Relaxed structures: Pmc21 AlInN2(100) [wurtzite (11-20)] on R-3m CdCN2(11-20)

2 cells of AlInN2(100) on 2 of CdCN2(11-20), with [001] along [1-10-1]; the film is strained by +0.4% and −4.2% in the plane and +1.6% along its normal. The learned potential PET-MAD placed the film on the substrate, for up to three pairs of terminations. DFT then relaxed up to 6 Å on each side of the interface, with the rest of the substrate held and the rest of the film rigid, and the same atoms of each slab alone.

The interface (24 Al, 22 C, 22 Cd, 24 In and 92 N atoms), relaxed in r2SCAN+rVV10:
184
Lattice="5.2726 0 0 0.5382 11.2854 0 0 0 51.2" pbc="T T F"
N 0.442 2.125 6.83
C 1.457 2.818 6.819
N 2.471 3.514 6.829
N 3.347 7.767 6.83
C 4.363 8.461 6.819
N 5.377 9.156 6.829
Cd 2.912 5.641 7.03
Cd 0.545 11.284 7.03
Cd 4.093 2.823 8.449
Cd 1.725 8.466 8.449
C 2.644 0.001 8.634
N 3.726 0.571 8.645
C 0.277 5.644 8.634
N 1.359 6.213 8.645
N 4.466 5.076 8.651
N 2.099 10.719 8.651
N 0.326 2.33 10.321
C 1.452 2.821 10.326
N 2.578 3.315 10.321
N 3.232 7.972 10.321
C 4.358 8.464 10.326
N 5.483 8.958 10.321
Cd 0.002 0.001 10.378
Cd 2.908 5.643 10.378
C 2.636 0 12.092
N 3.77 0.476 12.092
Cd 4.089 2.821 12.092
N 4.407 5.167 12.092
C 0.269 5.643 12.092
N 1.403 6.119 12.092
Cd 1.722 8.464 12.092
N 2.04 10.81 12.092
Cd 0 0 13.859
N 0.319 2.346 13.859
C 1.453 2.821 13.859
N 2.587 3.297 13.859
Cd 2.905 5.643 13.859
N 3.224 7.988 13.859
C 4.358 8.464 13.859
N 5.492 8.94 13.859
C 2.636 0 15.625
N 3.77 0.476 15.625
Cd 4.089 2.821 15.625
N 4.407 5.167 15.625
C 0.269 5.643 15.625
N 1.403 6.119 15.625
Cd 1.722 8.464 15.625
N 2.04 10.81 15.625
Cd 0 0 17.392
N 0.319 2.346 17.392
C 1.453 2.821 17.392
N 2.587 3.297 17.392
Cd 2.905 5.643 17.392
N 3.224 7.988 17.392
C 4.358 8.464 17.392
N 5.492 8.94 17.392
C 2.636 0 19.158
N 3.77 0.476 19.158
Cd 4.089 2.821 19.158
N 4.407 5.167 19.158
C 0.269 5.643 19.158
N 1.403 6.119 19.158
Cd 1.722 8.464 19.158
N 2.04 10.81 19.158
Cd 5.254 0.077 20.84
N 0.34 2.379 20.915
Cd 2.956 5.582 20.85
C 1.483 2.812 20.973
N 2.639 3.25 21.044
N 3.218 7.997 20.989
C 4.349 8.477 20.988
N 5.484 8.955 20.993
N 2.048 10.801 22.447
N 4.572 5.131 22.534
C 0.426 5.622 22.545
N 1.533 6.139 22.536
C 2.63 0.017 22.56
N 3.744 0.507 22.63
Cd 1.661 8.443 22.78
Cd 3.968 2.863 23.018
Cd 3.323 6.054 24.1
Cd 0.652 11.014 24.085
N 0.25 2.276 24.608
C 1.288 2.954 24.631
N 5.219 7.821 24.556
C 4.212 8.537 24.602
N 2.33 3.597 24.696
N 3.196 9.219 24.658
N 4.776 5.032 26.007
N 2.276 6.381 25.959
N 2.094 0.804 26.087
Al 0.467 6.589 26.099
N 5.252 10.774 26.062
Al 3.42 10.5 26.197
Al 0.346 1.092 26.342
Al 3.001 4.691 26.283
In 3.186 7.458 27.608
In 2.923 1.843 27.708
In 0.327 3.982 27.672
N 5.357 7.486 27.721
In 0.718 9.538 27.659
N 2.884 9.574 27.76
N 5.064 1.924 27.87
N 2.488 3.933 27.869
N 2.135 0.851 29.418
Al 0.283 0.992 29.448
Al 3.079 4.821 29.447
N 4.943 4.994 29.415
N 2.392 6.545 29.369
Al 0.531 6.657 29.401
Al 3.385 10.425 29.413
N 5.257 10.595 29.366
N 5.092 1.83 31.073
In 2.941 1.894 31.074
In 0.404 3.888 31.074
N 2.571 3.991 31.074
In 3.21 7.537 31.074
N 5.361 7.473 31.073
In 0.673 9.53 31.074
N 2.84 9.634 31.074
N 2.122 0.889 32.744
Al 0.266 0.996 32.743
Al 3.091 4.806 32.743
N 4.957 4.96 32.743
N 2.391 6.531 32.744
Al 0.535 6.639 32.743
Al 3.36 10.449 32.743
N 5.226 10.602 32.743
N 5.092 1.83 34.412
In 2.941 1.894 34.413
In 0.404 3.888 34.413
N 2.571 3.991 34.414
In 3.21 7.537 34.413
N 5.361 7.473 34.412
In 0.673 9.53 34.413
N 2.84 9.634 34.414
N 2.122 0.889 36.083
Al 0.266 0.996 36.083
Al 3.091 4.806 36.083
N 4.957 4.96 36.083
N 2.391 6.531 36.083
Al 0.535 6.639 36.083
Al 3.36 10.449 36.083
N 5.226 10.602 36.083
N 5.092 1.83 37.752
In 2.941 1.894 37.753
In 0.404 3.888 37.753
N 2.571 3.991 37.753
In 3.21 7.537 37.753
N 5.361 7.473 37.752
In 0.673 9.53 37.753
N 2.84 9.634 37.753
N 2.122 0.889 39.422
Al 0.266 0.996 39.422
Al 3.091 4.806 39.422
N 4.957 4.96 39.422
N 2.391 6.531 39.422
Al 0.535 6.639 39.422
Al 3.36 10.449 39.422
N 5.226 10.602 39.422
N 5.085 1.821 41.083
In 2.93 1.893 41.087
In 0.388 3.889 41.092
N 2.559 4 41.078
In 3.199 7.536 41.087
N 5.354 7.464 41.083
In 0.657 9.532 41.092
N 2.828 9.643 41.078
N 2.107 0.878 42.781
Al 0.251 1.001 42.767
Al 3.062 4.798 42.762
N 4.929 4.979 42.78
N 2.377 6.521 42.781
Al 0.52 6.644 42.767
Al 3.331 10.441 42.762
N 5.198 10.622 42.78
In 3.014 1.962 44.345
In 3.283 7.604 44.345
N 5.072 1.831 44.385
In 0.436 3.819 44.354
N 2.5 3.982 44.359
N 5.341 7.474 44.385
In 0.705 9.461 44.354
N 2.769 9.625 44.359

The strained slab of Pmc21 AlInN2(100) [wurtzite (11-20)] alone (24 Al, 24 In and 48 N atoms), relaxed in r2SCAN+rVV10:
96
Lattice="5.2726 0 0 0.5382 11.2854 0 0 0 32" pbc="T T F"
N 2.069 0.914 6.791
N 4.936 4.934 6.819
N 2.338 6.557 6.792
N 5.205 10.576 6.819
Al 0.332 0.784 7.136
Al 3.187 5.021 7.124
Al 0.601 6.427 7.136
Al 3.456 10.663 7.124
In 2.913 1.924 8.456
In 0.387 3.852 8.474
In 3.182 7.567 8.456
In 0.656 9.495 8.474
N 5.061 1.814 8.591
N 2.556 4.015 8.578
N 5.33 7.456 8.591
N 2.825 9.658 8.578
N 2.14 0.903 10.191
Al 0.277 0.978 10.24
Al 3.108 4.825 10.237
N 4.978 4.945 10.198
N 2.409 6.545 10.191
Al 0.546 6.62 10.24
Al 3.378 10.467 10.238
N 5.248 10.588 10.198
N 5.101 1.829 11.879
In 2.951 1.893 11.88
In 0.414 3.886 11.88
N 2.58 3.99 11.881
In 3.22 7.535 11.88
N 5.37 7.472 11.879
In 0.683 9.529 11.88
N 2.849 9.633 11.881
Al 0.275 0.994 13.55
Al 3.1 4.805 13.55
N 4.966 4.958 13.55
Al 0.544 6.637 13.55
Al 3.369 10.447 13.55
N 5.236 10.601 13.55
N 2.132 0.887 13.55
N 2.401 6.53 13.55
N 5.101 1.829 15.219
In 2.951 1.893 15.22
In 0.414 3.886 15.22
N 2.58 3.99 15.22
In 3.22 7.535 15.22
N 5.37 7.472 15.219
In 0.683 9.529 15.22
N 2.849 9.633 15.22
N 2.132 0.887 16.889
Al 0.275 0.994 16.889
Al 3.1 4.805 16.889
N 4.966 4.958 16.889
N 2.401 6.53 16.889
Al 0.544 6.637 16.889
Al 3.369 10.447 16.889
N 5.236 10.601 16.889
N 5.101 1.829 18.558
In 2.951 1.893 18.559
In 0.414 3.886 18.559
N 2.58 3.99 18.559
In 3.22 7.535 18.559
N 5.37 7.472 18.558
In 0.683 9.529 18.559
N 2.849 9.633 18.559
N 2.132 0.887 20.229
Al 0.275 0.994 20.228
Al 3.1 4.805 20.228
N 4.966 4.958 20.228
N 2.401 6.53 20.229
Al 0.544 6.637 20.228
Al 3.369 10.447 20.228
N 5.236 10.601 20.228
N 5.094 1.82 21.889
In 2.939 1.892 21.894
In 0.398 3.888 21.898
N 2.569 3.999 21.884
In 3.208 7.534 21.894
N 5.364 7.463 21.889
In 0.667 9.531 21.898
N 2.838 9.641 21.884
N 2.117 0.876 23.587
Al 0.261 0.999 23.573
Al 3.072 4.797 23.568
N 4.939 4.977 23.586
N 2.386 6.519 23.587
Al 0.53 6.642 23.573
Al 3.341 10.44 23.568
N 5.208 10.62 23.586
N 5.081 1.83 25.191
In 3.024 1.96 25.151
In 0.446 3.817 25.16
N 2.51 3.981 25.165
N 5.351 7.473 25.191
In 3.293 7.603 25.151
In 0.715 9.46 25.16
N 2.779 9.624 25.165

The interface (24 Al, 22 C, 22 Cd, 24 In and 92 N atoms), relaxed in r2SCAN+rVV10:
184
Lattice="5.2726 0 0 0.5382 11.2854 0 0 0 51.2" pbc="T T F"
N 0.442 2.125 6.63
C 1.457 2.818 6.619
N 2.471 3.514 6.629
N 3.347 7.767 6.63
C 4.363 8.461 6.619
N 5.377 9.156 6.629
Cd 2.912 5.641 6.83
Cd 0.545 11.284 6.83
Cd 4.093 2.823 8.249
Cd 1.725 8.466 8.249
C 2.644 0.001 8.433
N 3.726 0.571 8.444
C 0.277 5.644 8.433
N 1.359 6.213 8.444
N 4.466 5.076 8.45
N 2.099 10.719 8.45
N 0.326 2.33 10.121
C 1.452 2.821 10.126
N 2.578 3.315 10.121
N 3.232 7.972 10.121
C 4.358 8.464 10.126
N 5.483 8.958 10.121
Cd 0.002 0.001 10.177
Cd 2.908 5.643 10.177
C 2.636 0 11.892
N 3.77 0.476 11.892
Cd 4.089 2.821 11.892
N 4.407 5.167 11.892
C 0.269 5.643 11.892
N 1.403 6.119 11.892
Cd 1.722 8.464 11.892
N 2.04 10.81 11.892
Cd 0 0 13.658
N 0.319 2.346 13.658
C 1.453 2.821 13.658
N 2.587 3.297 13.658
Cd 2.905 5.643 13.658
N 3.224 7.988 13.658
C 4.358 8.464 13.658
N 5.492 8.94 13.658
C 2.636 0 15.425
N 3.77 0.476 15.425
Cd 4.089 2.821 15.425
N 4.407 5.167 15.425
C 0.269 5.643 15.425
N 1.403 6.119 15.425
Cd 1.722 8.464 15.425
N 2.04 10.81 15.425
Cd 0 0 17.191
N 0.319 2.346 17.191
C 1.453 2.821 17.191
N 2.587 3.297 17.191
Cd 2.905 5.643 17.191
N 3.224 7.988 17.191
C 4.358 8.464 17.191
N 5.492 8.94 17.191
C 2.636 0 18.958
N 3.77 0.476 18.958
Cd 4.089 2.821 18.958
N 4.407 5.167 18.958
C 0.269 5.643 18.958
N 1.403 6.119 18.958
Cd 1.722 8.464 18.958
N 2.04 10.81 18.958
Cd 5.23 0.064 20.681
N 0.299 2.401 20.741
C 1.455 2.817 20.747
Cd 2.956 5.577 20.679
N 3.232 7.977 20.733
C 4.36 8.465 20.735
N 5.488 8.952 20.739
N 2.614 3.234 20.76
N 1.962 10.842 22.346
C 0.361 5.65 22.435
N 1.507 6.074 22.354
C 3.11 11.272 22.444
N 3.72 0.403 22.518
N 4.479 5.238 22.501
Cd 1.72 8.449 22.485
Cd 4.071 2.826 22.655
Cd 0.532 10.87 24.047
N 0.422 2.167 24.123
C 1.437 2.864 24.144
Cd 3.052 6.058 24.054
N 2.463 3.541 24.168
N 5.441 7.88 24.195
C 4.348 8.443 24.186
N 3.255 9.008 24.207
In 0.525 6.517 26.069
In 3.349 10.374 26.109
N 2.667 6.436 26.16
N 5.518 10.496 26.152
In 0.34 1.308 26.294
In 3.126 4.273 26.258
N 5.202 4.523 26.306
N 2.421 1.103 26.372
Al 3.236 7.481 27.694
N 5.1 7.748 27.653
N 2.541 9.205 27.673
Al 0.695 9.421 27.695
Al 2.94 1.841 27.986
N 4.778 2.151 27.983
N 2.211 3.546 27.966
Al 0.383 3.806 27.961
In 0.536 6.727 29.424
N 2.721 6.791 29.445
N 5.518 10.148 29.437
In 3.346 10.174 29.429
In 0.282 0.934 29.536
In 3.081 4.679 29.527
N 2.438 0.997 29.599
N 5.227 4.662 29.585
Al 2.974 1.906 31.168
N 4.84 2.059 31.169
N 2.274 3.631 31.169
Al 0.418 3.738 31.169
Al 3.243 7.548 31.168
N 5.109 7.702 31.169
N 2.543 9.273 31.169
Al 0.687 9.381 31.169
In 0.287 0.987 32.839
N 2.454 1.091 32.839
In 3.094 4.636 32.839
N 5.244 4.572 32.838
In 0.557 6.63 32.839
N 2.723 6.733 32.839
N 5.513 10.215 32.838
In 3.363 10.279 32.839
Al 2.974 1.906 34.508
N 4.84 2.059 34.508
N 2.274 3.631 34.508
Al 0.418 3.738 34.508
Al 3.243 7.548 34.508
N 5.109 7.702 34.508
N 2.543 9.273 34.508
Al 0.687 9.381 34.508
In 0.287 0.987 36.178
N 2.454 1.091 36.178
In 3.094 4.636 36.178
N 5.244 4.572 36.177
In 0.557 6.63 36.178
N 2.723 6.733 36.178
N 5.513 10.215 36.177
In 3.363 10.279 36.178
Al 2.974 1.906 37.847
N 4.84 2.059 37.847
N 2.274 3.631 37.848
Al 0.418 3.738 37.847
Al 3.243 7.548 37.847
N 5.109 7.702 37.847
N 2.543 9.273 37.848
Al 0.687 9.381 37.847
In 0.287 0.987 39.517
N 2.454 1.091 39.517
In 3.094 4.636 39.517
N 5.244 4.572 39.516
In 0.557 6.63 39.517
N 2.723 6.733 39.517
N 5.513 10.215 39.516
In 3.363 10.279 39.517
Al 2.984 1.922 41.155
N 4.854 2.045 41.197
N 2.286 3.645 41.203
Al 0.423 3.723 41.152
Al 3.253 7.565 41.155
N 5.123 7.687 41.197
N 2.555 9.288 41.203
Al 0.692 9.365 41.152
N 2.425 1.109 42.815
N 5.201 4.567 42.8
N 2.695 6.751 42.815
N 5.47 10.21 42.8
In 0.26 0.956 42.921
In 3.054 4.671 42.935
In 0.529 6.599 42.921
In 3.324 10.313 42.935
Al 0.468 3.531 44.244
Al 0.737 9.173 44.244
Al 3.055 2.124 44.254
Al 3.324 7.767 44.254
N 4.802 2.042 44.565
N 2.203 3.657 44.589
N 5.071 7.684 44.565
N 2.472 9.3 44.589

The strained slab of Pmc21 AlInN2(100) [wurtzite (11-20)] alone (24 Al, 24 In and 48 N atoms), relaxed in r2SCAN+rVV10:
96
Lattice="5.2726 0 0 0.5382 11.2854 0 0 0 32" pbc="T T F"
In 0.328 0.924 6.818
N 2.401 1.058 6.837
N 5.24 4.574 6.807
In 3.173 4.676 6.827
In 0.597 6.566 6.818
N 2.671 6.701 6.837
N 5.509 10.216 6.807
In 3.442 10.319 6.827
Al 2.96 1.884 8.427
N 4.826 2.074 8.407
N 2.272 3.604 8.405
Al 0.418 3.738 8.422
Al 3.229 7.527 8.427
N 5.095 7.717 8.407
N 2.541 9.247 8.405
Al 0.687 9.38 8.422
In 0.289 0.984 10.091
N 2.459 1.091 10.121
In 3.099 4.618 10.094
N 5.254 4.553 10.114
In 0.558 6.627 10.091
N 2.728 6.733 10.122
N 5.523 10.195 10.114
In 3.368 10.261 10.094
Al 2.99 1.897 11.771
N 4.856 2.05 11.772
N 2.291 3.622 11.772
Al 0.434 3.73 11.772
Al 3.259 7.54 11.771
N 5.125 7.693 11.772
N 2.56 9.265 11.772
Al 0.703 9.372 11.772
In 0.304 0.978 13.442
N 2.47 1.082 13.442
In 3.11 4.628 13.441
N 5.26 4.564 13.441
In 0.573 6.621 13.442
N 2.739 6.725 13.442
N 5.529 10.207 13.441
In 3.379 10.271 13.441
Al 2.99 1.897 15.111
N 4.856 2.05 15.111
N 2.291 3.622 15.111
Al 0.434 3.73 15.111
Al 3.259 7.54 15.111
N 5.125 7.693 15.111
N 2.56 9.265 15.111
Al 0.703 9.372 15.111
In 0.304 0.978 16.781
N 2.47 1.082 16.781
In 3.11 4.628 16.781
N 5.26 4.564 16.78
In 0.573 6.621 16.781
N 2.739 6.725 16.781
N 5.529 10.207 16.78
In 3.379 10.271 16.781
Al 2.99 1.897 18.45
N 4.856 2.05 18.45
N 2.291 3.622 18.451
Al 0.434 3.73 18.45
Al 3.259 7.54 18.45
N 5.125 7.693 18.45
N 2.56 9.265 18.451
Al 0.703 9.372 18.45
In 0.304 0.978 20.12
N 2.47 1.082 20.121
In 3.11 4.628 20.12
N 5.26 4.564 20.119
In 0.573 6.621 20.12
N 2.739 6.725 20.121
N 5.529 10.207 20.119
In 3.379 10.271 20.12
Al 3.001 1.914 21.758
N 4.871 2.036 21.801
N 2.302 3.637 21.806
Al 0.439 3.714 21.755
Al 3.27 7.557 21.758
N 5.14 7.679 21.801
N 2.571 9.28 21.806
Al 0.708 9.357 21.755
N 2.442 1.1 23.418
N 5.217 4.559 23.403
N 2.711 6.743 23.418
N 5.486 10.201 23.403
In 0.276 0.948 23.524
In 3.071 4.662 23.538
In 0.545 6.59 23.524
In 3.34 10.305 23.538
Al 0.485 3.522 24.847
Al 0.754 9.165 24.847
Al 3.071 2.116 24.857
Al 3.341 7.758 24.857
N 4.819 2.033 25.168
N 2.219 3.648 25.192
N 5.088 7.676 25.168
N 2.489 9.291 25.192
